Relaxed structures from a DFT study of Al on C's site next to a vacancy of C in C (Fd-3m)

They can include metastable forms and reference structures, such as a clean host or a free molecule. Learned potentials proposed many of the starting structures, and made any amorphous part.

A periodic cell (AlC254, net moment 1 μB), relaxed in HSE06:
255
Lattice="-7.0907 7.0907 7.0907 7.0907 -7.0907 7.0907 7.0907 7.0907 -7.0907" pbc="T T T"
C 5.321 7.089 -5.317
C 9.739 4.44 -4.441
C 7.881 6.142 -4.369
C 4.431 6.204 -4.431
C 6.189 7.987 -4.404
C 8.85 5.329 -3.556
C 5.313 5.315 -3.543
C 3.543 7.09 -3.544
C 7.068 7.094 -3.526
C 5.302 8.866 -3.527
C 9.751 2.661 -2.659
C 4.428 4.431 -2.658
C 7.972 4.426 -2.654
C 6.188 6.2 -2.64
C 4.422 7.977 -2.649
C 7.092 1.773 -1.772
C 10.642 1.773 -1.77
C 5.321 3.547 -1.774
C 8.864 3.545 -1.772
C 3.544 5.321 -1.773
C 7.088 5.318 -1.768
C 5.309 7.093 -1.763
C 3.539 8.861 -1.769
C 6.206 0.887 -0.888
C 9.753 0.888 -0.885
C 0.896 2.65 -0.877
C 4.436 2.662 -0.889
C 7.978 2.658 -0.886
C 2.66 4.437 -0.887
C 6.205 4.432 -0.884
C 4.428 6.206 -0.881
C 2.655 7.976 -0.884
C 4.43 9.747 -0.885
C 2.661 11.501 -0.906
C 1.876 1.847 -0.075
C 7.091 0.003 0.002
C 10.639 0 0.002
C 5.319 1.775 -0.002
C 8.866 1.773 0
C 0.009 3.537 0.011
C 7.092 3.545 0
C 3.561 3.566 -0.005
C 1.772 5.32 0.001
C 5.321 5.323 0.001
C 3.542 7.092 0.003
C 1.77 8.861 0
C 3.544 10.631 -0.003
C 1.772 12.384 -0.031
C 6.202 -0.885 0.886
C 9.75 -0.885 0.888
C 4.432 0.889 0.883
C 7.977 0.887 0.886
C 11.529 0.884 0.889
C -0.866 2.647 0.907
C 2.676 2.679 0.89
C 6.206 2.66 0.885
C 9.753 2.658 0.885
C 0.888 4.433 0.89
C 4.439 4.442 0.888
C 7.979 4.431 0.885
C -0.886 6.203 0.885
C 2.658 6.206 0.888
C 6.206 6.207 0.887
C 0.885 7.976 0.886
C 4.431 7.978 0.888
C 2.657 9.748 0.886
C 0.883 11.513 0.88
Al 1.278 0.462 1.31
C 7.088 -1.772 1.774
C 10.634 -1.774 1.773
C 5.313 0.003 1.77
C 8.863 0 1.773
C 3.558 1.795 1.774
C 7.091 1.771 1.77
C 10.639 1.771 1.773
C -1.771 3.548 1.776
C 8.865 3.543 1.77
C 1.772 3.556 1.782
C 5.326 3.554 1.771
C 0 5.32 1.774
C 3.547 5.323 1.774
C 7.093 5.319 1.771
C 1.772 7.092 1.774
C 5.318 7.093 1.774
C 0 8.862 1.771
C 3.545 8.864 1.774
C 1.769 10.636 1.77
C -0.022 12.389 1.769
C -0.022 1.828 1.869
C 4.416 -0.876 2.649
C 6.2 -2.657 2.659
C 9.748 -2.659 2.659
C 7.975 -0.886 2.659
C 6.202 0.886 2.657
C 9.75 0.885 2.657
C 2.698 0.979 2.713
C -2.66 2.659 2.662
C 0.876 2.693 2.699
C 4.446 2.676 2.662
C 7.977 2.654 2.653
C -0.886 4.438 2.664
C 2.661 4.438 2.663
C 6.209 4.434 2.656
C 0.887 6.207 2.66
C 4.432 6.207 2.659
C -0.884 7.976 2.656
C 2.659 7.978 2.66
C 0.886 9.748 2.658
C -0.903 11.503 2.663
C 3.541 -3.539 3.542
C 7.089 -3.546 3.547
C 5.308 -1.768 3.541
C 8.862 -1.772 3.544
C 3.527 0.015 3.532
C 7.088 -0.001 3.544
C 5.319 1.774 3.544
C 8.863 1.768 3.541
C 7.092 3.537 3.536
C 10.635 3.544 3.543
C 3.547 3.553 3.55
C -1.773 5.321 3.545
C 5.318 5.319 3.542
C 8.864 5.313 3.539
C 0.003 7.092 3.544
C 3.546 7.093 3.546
C 7.091 7.089 3.543
C -1.77 8.862 3.54
C 1.774 8.864 3.546
C -0.003 10.632 3.546
C 1.772 1.804 3.57
C -0.001 3.573 3.571
C 1.773 5.324 3.55
C 6.208 -4.436 4.438
C 4.429 -2.657 4.43
C 7.975 -2.658 4.43
C 2.648 -0.877 4.423
C 6.2 -0.887 4.43
C 9.748 -0.886 4.431
C 0.883 0.892 4.441
C 4.431 0.89 4.434
C 7.975 0.884 4.43
C -0.89 2.665 4.441
C 6.205 2.656 4.429
C 9.748 2.652 4.426
C -2.658 4.43 4.428
C 0.885 4.448 4.448
C 4.433 4.435 4.433
C 7.976 4.416 4.415
C -0.882 6.207 4.429
C 2.66 6.208 4.434
C 6.204 6.199 4.426
C -2.651 7.975 4.421
C 0.888 7.978 4.432
C 4.434 7.976 4.433
C -0.886 9.747 4.432
C 2.661 2.679 4.453
C 5.321 -3.548 5.321
C 8.867 -3.538 5.311
C 3.541 -1.769 5.312
C 7.089 -1.775 5.318
C 1.769 0.003 5.318
C 5.316 0 5.317
C 8.861 -0.001 5.318
C -0.003 1.777 5.325
C 3.544 1.776 5.323
C 7.089 1.769 5.316
C -1.775 3.548 5.323
C 5.316 3.54 5.316
C 8.862 3.532 5.305
C 1.771 3.558 5.331
C -3.544 5.313 5.311
C 0.001 5.327 5.326
C 3.544 5.32 5.32
C 7.09 5.292 5.291
C -1.765 7.092 5.309
C 1.774 7.094 5.32
C 5.319 7.087 5.316
C -3.53 8.868 5.297
C 4.443 -4.437 6.21
C 2.661 -2.659 6.202
C 6.208 -2.665 6.208
C 0.886 -0.886 6.206
C 4.43 -0.887 6.202
C 7.975 -0.887 6.204
C -0.889 0.888 6.209
C 2.657 0.887 6.206
C 6.203 0.884 6.203
C 0.885 2.663 6.21
C 4.43 2.657 6.207
C 7.976 2.653 6.201
C -0.886 4.434 6.207
C 2.658 4.437 6.212
C 6.201 4.422 6.198
C -2.645 6.201 6.188
C 0.887 6.21 6.209
C 4.431 6.202 6.204
C 7.967 6.164 6.17
C -4.414 7.973 6.184
C 7.069 6.994 7.035
C 5.338 -5.33 7.103
C 3.551 -3.548 7.091
C 1.774 -1.773 7.09
C 5.319 -1.776 7.09
C 0 0.001 7.092
C 3.545 -0.001 7.09
C 7.09 -0.001 7.09
C -1.774 1.773 7.094
C 1.77 1.772 7.093
C 5.317 1.77 7.09
C -0.001 3.547 7.094
C 3.539 3.541 7.093
C 7.087 3.539 7.087
C -1.772 5.319 7.089
C 1.772 5.322 7.095
C 5.302 5.3 7.088
C -3.532 7.089 7.068
C -4.392 6.151 7.885
C 4.434 -2.66 7.978
C 2.659 -0.887 7.976
C 0.885 0.887 7.978
C 4.431 0.884 7.976
C -0.888 2.66 7.979
C 2.655 2.657 7.978
C 6.202 2.654 7.976
C -2.659 4.429 7.973
C 0.885 4.434 7.98
C 4.422 4.421 7.977
C 6.189 6.177 7.967
C -3.564 5.331 8.848
C 3.546 -1.774 8.861
C 1.772 -0.001 8.862
C 5.318 -0.001 8.861
C -0.001 1.773 8.864
C 3.542 1.769 8.862
C -1.775 3.546 8.864
C 1.77 3.545 8.864
C 5.309 3.535 8.861
C 2.66 -2.661 9.746
C 0.887 -0.887 9.747
C 4.432 -0.887 9.747
C 2.658 0.885 9.748
C 4.428 2.654 9.748
C -0.886 0.887 9.751
C -2.661 2.662 9.751
C 0.884 2.659 9.75
C 3.547 -0.002 10.631
C -1.772 1.773 10.639
C 1.772 1.771 10.634
C 3.544 3.546 10.633
C 2.661 -0.89 11.516
C 0.888 0.883 11.521
C 2.66 2.66 11.517
C 1.772 -0.009 12.398
C 0.009 1.762 12.417
C -0.866 0.865 13.307

A periodic cell (AlC254, charge -1, net moment 2 μB), relaxed in HSE06:
255
Lattice="-7.0907 7.0907 7.0907 7.0907 -7.0907 7.0907 7.0907 7.0907 -7.0907" pbc="T T T"
C 4.434 6.206 -4.433
C 7.091 3.544 -3.545
C 5.319 5.317 -3.548
C 3.55 7.095 -3.546
C 4.432 4.428 -2.664
C 7.973 4.431 -2.655
C 2.666 6.21 -2.661
C 6.204 6.204 -2.662
C 4.433 7.978 -2.66
C 2.659 9.752 -2.656
C 9.726 2.665 -2.626
C 7.086 1.772 -1.77
C 1.775 3.549 -1.773
C 5.317 3.541 -1.776
C 8.842 3.546 -1.752
C 3.547 5.313 -1.78
C 7.088 5.317 -1.775
C 1.774 7.093 -1.774
C 5.319 7.088 -1.777
C 3.546 8.864 -1.772
C 1.774 10.638 -1.768
C 10.603 1.767 -1.749
C 6.201 0.886 -0.885
C 9.729 0.887 -0.865
C 4.429 2.657 -0.887
C 7.963 2.659 -0.873
C 2.66 4.43 -0.888
C 6.201 4.425 -0.891
C 0.887 6.209 -0.885
C 4.431 6.192 -0.899
C 2.659 7.974 -0.889
C 0.887 9.75 -0.884
C 7.088 0.002 0.002
C 10.632 0.001 0.003
C 1.77 1.774 -0.002
C 5.315 1.771 0.001
C 8.85 1.773 0.013
C -0.001 3.549 0.003
C 3.544 3.543 -0.001
C 7.083 3.543 0.005
C 1.771 5.315 -0.001
C 5.317 5.305 -0.013
C -0.002 7.093 0.002
C 3.545 7.071 -0.021
C 1.773 8.861 0.001
C 0.004 10.638 0.002
C 6.207 -0.883 0.887
C 9.751 -0.884 0.888
C 0.884 0.886 0.882
C 4.43 0.884 0.887
C 7.971 0.889 0.894
C 11.522 0.889 0.886
C 2.657 2.657 0.885
C 6.199 2.659 0.89
C 9.746 2.661 0.891
C 0.884 4.43 0.888
C 4.43 4.428 0.884
C 7.975 4.431 0.889
C -0.889 6.21 0.894
C 2.654 6.197 0.882
C 6.204 6.184 0.866
C 4.425 7.945 0.863
C 0.882 7.974 0.887
C 2.677 9.728 0.905
C -0.885 9.752 0.887
C 0.896 11.517 0.892
C 5.323 7.068 1.74
C 3.505 8.762 1.734
C 7.111 -1.751 1.773
C 10.638 -1.771 1.772
C 1.774 -0.004 1.772
C 5.318 -0.001 1.775
C 8.868 0.008 1.775
C 12.41 0.001 1.77
C -0.001 1.772 1.77
C 3.544 1.771 1.772
C 7.086 1.774 1.778
C 10.636 1.775 1.774
C 1.771 3.543 1.772
C 5.315 3.545 1.774
C 8.862 3.546 1.776
C -0.008 5.313 1.775
C 3.542 5.314 1.77
C 7.089 5.315 1.769
C -1.774 7.095 1.778
C 1.751 7.071 1.773
C 0 8.864 1.775
C -1.772 10.637 1.772
C 1.789 10.624 1.785
C 0.004 12.408 1.772
C 2.677 -2.677 2.682
C 9.753 -2.656 2.658
C 6.236 -2.635 2.653
C 0.887 -0.888 2.66
C 4.435 -0.89 2.663
C 7.989 -0.873 2.659
C -0.886 0.886 2.657
C 2.659 0.884 2.658
C 6.203 0.888 2.662
C 9.753 0.892 2.66
C -2.66 2.66 2.66
C 0.885 2.657 2.657
C 4.431 2.659 2.659
C 7.975 2.661 2.662
C -0.892 4.428 2.66
C 2.655 4.428 2.658
C 6.202 4.433 2.659
C -2.662 6.206 2.662
C 0.873 6.192 2.659
C 4.427 6.202 2.655
C 2.635 7.945 2.653
C -0.888 7.978 2.662
C 0.89 9.746 2.663
C -2.659 9.751 2.659
C -0.885 11.522 2.658
C 1.773 -1.773 3.548
C 5.322 -1.769 3.55
C 8.876 -1.759 3.545
C 0 -0.001 3.543
C 3.546 -0.001 3.546
C 7.093 0.005 3.547
C -1.773 1.773 3.545
C 1.773 1.771 3.543
C 5.318 1.774 3.546
C 8.864 1.776 3.547
C -3.547 3.546 3.547
C -0.005 3.541 3.545
C 3.546 3.545 3.543
C 7.089 3.548 3.547
C -1.776 5.317 3.547
C 1.759 5.305 3.545
C 5.313 5.322 3.542
C -0.005 7.088 3.547
C -1.774 8.863 3.546
C 1.769 8.86 3.55
C 3.505 -3.506 3.647
C 7.113 -3.512 3.551
C 3.512 7.068 3.551
C 9.748 -4.431 4.43
C 7.997 -2.638 4.432
C 2.659 -0.883 4.435
C 6.206 -0.882 4.434
C 0.887 0.886 4.429
C 4.433 0.888 4.431
C 7.977 0.89 4.433
C -0.888 2.657 4.431
C 2.662 2.659 4.427
C 6.204 2.661 4.432
C -2.661 4.432 4.434
C 0.881 4.425 4.429
C 4.431 4.433 4.43
C 7.975 4.437 4.433
C -0.89 6.204 4.433
C 2.638 6.184 4.432
C 6.191 6.222 4.419
C -2.662 7.977 4.432
C 0.882 7.975 4.434
C -0.888 9.748 4.431
C 6.243 -4.329 4.471
C 4.425 -2.635 4.465
C 4.329 7.938 4.471
C 7.071 -5.295 5.299
C 5.323 -3.512 5.341
C 3.545 -1.751 5.339
C 7.094 -1.764 5.322
C 1.774 0.002 5.316
C 5.319 0.005 5.321
C 0.002 1.772 5.314
C 3.55 1.774 5.314
C 7.091 1.776 5.319
C -1.773 3.544 5.319
C 1.777 3.543 5.311
C 5.319 3.548 5.318
C -3.547 5.317 5.323
C -0.003 5.317 5.317
C 3.541 5.315 5.317
C 7.084 5.329 5.312
C -1.776 7.09 5.319
C 1.764 7.087 5.322
C 5.295 7.11 5.299
C -3.549 8.862 5.318
C 4.427 -4.427 6.208
C 7.976 -4.428 6.204
C 2.654 -2.654 6.213
C 6.204 -2.638 6.226
C 0.887 -0.887 6.201
C 4.431 -0.873 6.217
C -0.885 0.884 6.201
C 2.666 0.889 6.199
C 6.204 0.89 6.206
C -2.656 2.656 6.208
C 0.899 2.659 6.191
C 4.434 2.661 6.203
C -4.427 4.426 6.215
C -0.883 4.431 6.201
C 2.661 4.431 6.203
C 6.205 4.437 6.203
C -2.659 6.203 6.206
C 0.882 6.203 6.206
C 4.428 6.205 6.204
C -4.437 7.976 6.203
C 5.313 -5.314 7.087
C 3.542 -3.542 7.095
C 1.771 -1.771 7.095
C 5.317 -1.759 7.104
C 0.003 -0.004 7.083
C 3.547 0.008 7.096
C -1.769 1.769 7.088
C 1.785 1.773 7.078
C 5.319 1.776 7.092
C -3.533 3.533 7.108
C 0.02 3.546 7.07
C 3.547 3.546 7.09
C -5.316 5.316 7.094
C -1.77 5.318 7.091
C 1.776 5.32 7.089
C 5.317 5.32 7.089
C -3.547 7.087 7.092
C 6.202 -4.431 7.976
C 4.429 -2.656 7.982
C 2.66 -0.884 7.979
C 0.907 0.887 7.957
C 4.432 0.892 7.981
C -0.854 2.665 7.954
C 2.663 2.661 7.974
C -2.637 4.413 7.996
C 0.894 4.436 7.973
C 4.433 4.433 7.976
C -4.427 6.195 7.983
C 6.205 6.206 7.973
C 0.022 1.767 8.831
C -1.672 3.585 8.824
C 5.315 -3.546 8.865
C 3.544 -1.771 8.866
C 1.775 0.001 8.86
C 3.546 1.775 8.864
C 1.776 3.548 8.861
C -3.533 5.302 8.876
C -0.848 0.848 9.648
C 0.885 -0.885 9.747
C 2.657 0.889 9.75
C 0.889 2.664 9.746
C 2.657 -2.658 9.752
Al -2.217 2.216 10.193
C 1.77 -1.77 10.636
C -0.019 0.019 10.614
C 3.542 0.001 10.638
C 1.768 1.777 10.632
C 3.546 3.545 10.634
C 2.654 -0.884 11.524
C 0.869 0.899 11.51
C 1.762 0.006 12.403
C 0.883 -0.883 13.292
C -0.9 0.899 13.278
C -0.006 0.006 14.171

A periodic cell (AlC254, charge -2, net moment 1 μB), relaxed in HSE06:
255
Lattice="-7.0907 7.0907 7.0907 7.0907 -7.0907 7.0907 7.0907 7.0907 -7.0907" pbc="T T T"
C 9.77 4.405 -4.401
C 4.433 6.205 -4.433
C 7.978 6.201 -4.429
C 7.09 3.544 -3.544
C 5.319 5.317 -3.548
C 8.864 5.314 -3.543
C 3.549 7.095 -3.546
C 10.598 3.562 -3.442
C 4.431 4.428 -2.663
C 7.972 4.43 -2.653
C 2.665 6.209 -2.661
C 6.204 6.203 -2.661
C 4.433 7.978 -2.66
C 2.658 9.751 -2.656
C 9.719 2.672 -2.618
C 7.084 1.771 -1.768
C 1.775 3.549 -1.773
C 5.316 3.54 -1.776
C 3.547 5.313 -1.779
C 7.088 5.316 -1.775
C 1.773 7.093 -1.774
C 5.319 7.088 -1.777
C 3.546 8.864 -1.771
C 1.772 10.638 -1.768
C 10.594 1.76 -1.743
C 8.837 3.543 -1.747
C 6.2 0.885 -0.884
C 9.723 0.889 -0.86
C 0.885 2.661 -0.886
C 4.429 2.656 -0.886
C 7.959 2.66 -0.869
C 11.514 2.66 -0.882
C 2.659 4.43 -0.887
C 6.2 4.424 -0.891
C 9.743 4.436 -0.876
C 0.886 6.207 -0.885
C 4.431 6.192 -0.899
C 2.659 7.974 -0.889
C 0.886 9.749 -0.885
C 7.086 0 0.003
C 10.63 0.001 0.005
C 1.77 1.773 -0.001
C 5.313 1.77 0.003
C 8.845 1.772 0.017
C 12.403 1.777 -0.003
C -0.002 3.549 0.004
C 3.544 3.543 0
C 7.08 3.543 0.008
C 10.632 3.547 0.005
C 1.771 5.315 0
C 5.318 5.305 -0.013
C -0.003 7.093 0.002
C 3.546 7.072 -0.02
C 1.772 8.861 0.001
C 0.003 10.638 0.001
C 1.775 12.405 0.004
C 6.207 -0.885 0.888
C 9.751 -0.884 0.889
C 0.884 0.884 0.883
C 4.429 0.882 0.888
C 7.969 0.889 0.897
C 11.521 0.888 0.886
C 2.657 2.656 0.886
C 6.197 2.659 0.893
C 9.744 2.66 0.892
C 0.884 4.43 0.888
C 4.429 4.429 0.885
C 7.973 4.431 0.89
C -0.89 6.209 0.894
C 2.655 6.198 0.883
C 6.202 6.185 0.866
C 4.427 7.947 0.865
C 0.882 7.974 0.888
C 2.677 9.726 0.906
C -0.885 9.751 0.887
C 0.896 11.516 0.893
C 5.332 7.073 1.74
C 3.502 8.759 1.73
C 7.11 -1.753 1.775
C 10.638 -1.772 1.773
C 1.774 -0.007 1.772
C 5.317 -0.004 1.776
C 8.867 0.007 1.777
C 12.409 0.001 1.771
C -0.001 1.771 1.771
C 3.544 1.77 1.773
C 7.084 1.773 1.78
C 10.635 1.775 1.775
C 1.771 3.543 1.773
C 5.314 3.546 1.775
C 8.861 3.546 1.776
C -0.008 5.313 1.776
C 3.544 5.318 1.773
C 7.089 5.317 1.769
C -1.774 7.095 1.778
C 1.751 7.072 1.775
C 0 8.864 1.775
C -1.772 10.637 1.772
C 1.79 10.623 1.787
C 0.004 12.407 1.772
C 6.236 -2.642 2.645
C 9.753 -2.657 2.657
C 4.435 -0.896 2.664
C 7.989 -0.874 2.659
C -0.887 0.886 2.658
C 2.659 0.882 2.658
C 6.201 0.886 2.662
C 9.752 0.891 2.66
C -2.661 2.659 2.66
C 0.885 2.656 2.657
C 4.43 2.659 2.659
C 7.974 2.661 2.663
C -0.892 4.428 2.66
C 2.656 4.429 2.658
C 6.201 4.436 2.66
C -2.662 6.205 2.662
C 0.872 6.192 2.66
C 4.428 6.21 2.657
C 2.636 7.947 2.656
C -0.889 7.978 2.662
C 0.889 9.745 2.664
C -2.659 9.75 2.659
C -0.885 11.522 2.658
C 7.111 -3.516 3.549
C 5.319 -1.779 3.548
C 8.875 -1.76 3.545
C 0 -0.001 3.543
C 3.547 -0.004 3.546
C 7.092 0.002 3.547
C -1.773 1.772 3.545
C 1.774 1.77 3.542
C 5.317 1.773 3.546
C 8.863 1.775 3.548
C -3.547 3.546 3.548
C -0.005 3.54 3.545
C 3.546 3.546 3.543
C 7.088 3.549 3.547
C -1.777 5.317 3.548
C 1.758 5.305 3.547
C 5.313 5.328 3.542
C -0.006 7.088 3.548
C -1.775 8.863 3.546
C 3.511 7.073 3.56
C 1.768 8.862 3.554
C 7.997 -2.641 4.43
C 2.659 -0.885 4.436
C 6.204 -0.887 4.433
C 0.887 0.885 4.429
C 4.433 0.886 4.43
C 7.976 0.888 4.433
C -0.888 2.656 4.431
C 2.664 2.659 4.426
C 6.203 2.661 4.432
C -2.661 4.431 4.435
C 0.88 4.424 4.429
C 4.431 4.436 4.43
C 7.974 4.438 4.433
C -0.89 6.203 4.433
C 2.637 6.185 4.431
C 6.189 6.23 4.417
C -2.662 7.976 4.433
C 0.881 7.975 4.435
C -0.889 9.747 4.432
C 6.246 -4.328 4.475
C 4.416 -2.642 4.466
C 4.328 7.96 4.47
C 7.07 -5.295 5.299
C 5.32 -3.515 5.34
C 3.546 -1.753 5.34
C 7.093 -1.767 5.322
C 1.775 0 5.315
C 5.318 0.002 5.321
C 0.003 1.771 5.313
C 3.551 1.773 5.313
C 7.09 1.775 5.319
C -1.773 3.544 5.319
C 1.779 3.543 5.309
C 5.318 3.549 5.317
C -3.548 5.316 5.323
C -0.004 5.316 5.317
C 3.541 5.317 5.317
C 7.082 5.332 5.311
C -1.777 7.089 5.32
C 1.762 7.087 5.324
C 5.287 7.117 5.298
C -3.549 8.862 5.318
C 6.201 -2.64 6.226
C 0.887 -0.888 6.201
C 4.43 -0.874 6.218
C -0.884 0.884 6.2
C 2.668 0.889 6.197
C 6.204 0.888 6.205
C -2.655 2.655 6.209
C 0.902 2.66 6.188
C 4.434 2.661 6.203
C -4.426 4.425 6.216
C -0.882 4.43 6.201
C 2.661 4.431 6.202
C 6.204 4.438 6.203
C -2.658 6.201 6.207
C 0.881 6.203 6.206
C 4.429 6.208 6.203
C -4.437 7.975 6.204
C 6.189 7.99 6.187
C 1.77 -1.771 7.095
C 5.317 -1.76 7.104
C 0.005 -0.004 7.081
C 3.548 0.007 7.096
C -1.766 1.771 7.088
C 1.789 1.771 7.074
C 5.319 1.775 7.092
C -3.532 3.532 7.109
C 0.024 3.543 7.066
C 3.548 3.546 7.089
C -1.772 5.314 7.093
C 1.776 5.319 7.09
C 5.315 5.321 7.089
C -3.548 7.084 7.093
C -0.847 2.672 7.948
C 6.201 -4.432 7.977
C 4.429 -2.657 7.982
C 2.66 -0.884 7.98
C 0.911 0.889 7.952
C 4.431 0.891 7.981
C 2.663 2.66 7.973
C -2.63 4.405 7.998
C 0.895 4.435 7.972
C 4.433 4.433 7.976
C -4.425 6.19 7.985
C 6.205 6.206 7.973
C 0.028 1.759 8.823
C -1.671 3.562 8.826
C 5.315 -3.546 8.865
C 3.544 -1.772 8.866
C 1.776 0.001 8.859
C 3.546 1.775 8.864
C 1.776 3.547 8.861
C -3.532 5.292 8.879
C -0.85 0.87 9.647
C 0.884 -0.882 9.749
C 2.657 0.888 9.749
C 0.889 2.66 9.742
C 2.657 -2.658 9.753
Al -2.217 2.216 10.193
C 1.769 -1.77 10.635
C -0.022 0.026 10.607
C 3.542 0.001 10.638
C 1.768 1.777 10.632
C 3.545 3.544 10.634
C 2.653 -0.885 11.524
C 0.867 0.899 11.509
C 2.657 2.659 11.521
C 1.761 0.007 12.403
C 0.882 -0.883 13.292
C -0.008 0.007 14.171
